Relaxed crystal structures

La3Mg5 (Cmmm), relaxed in r2SCAN:
{"group": "Cmmm", "cell": {"a": 7.998, "b": 11.059, "c": 5.371}, "sites": [["La", "2a", 0, 0, 0], ["La", "4j", 0, 0.2646, 0.5], ["Mg", "2b", 0.5, 0, 0], ["Mg", "4e", 0.25, 0.25, 0], ["Mg", "4h", 0.2585, 0, 0.5]]}
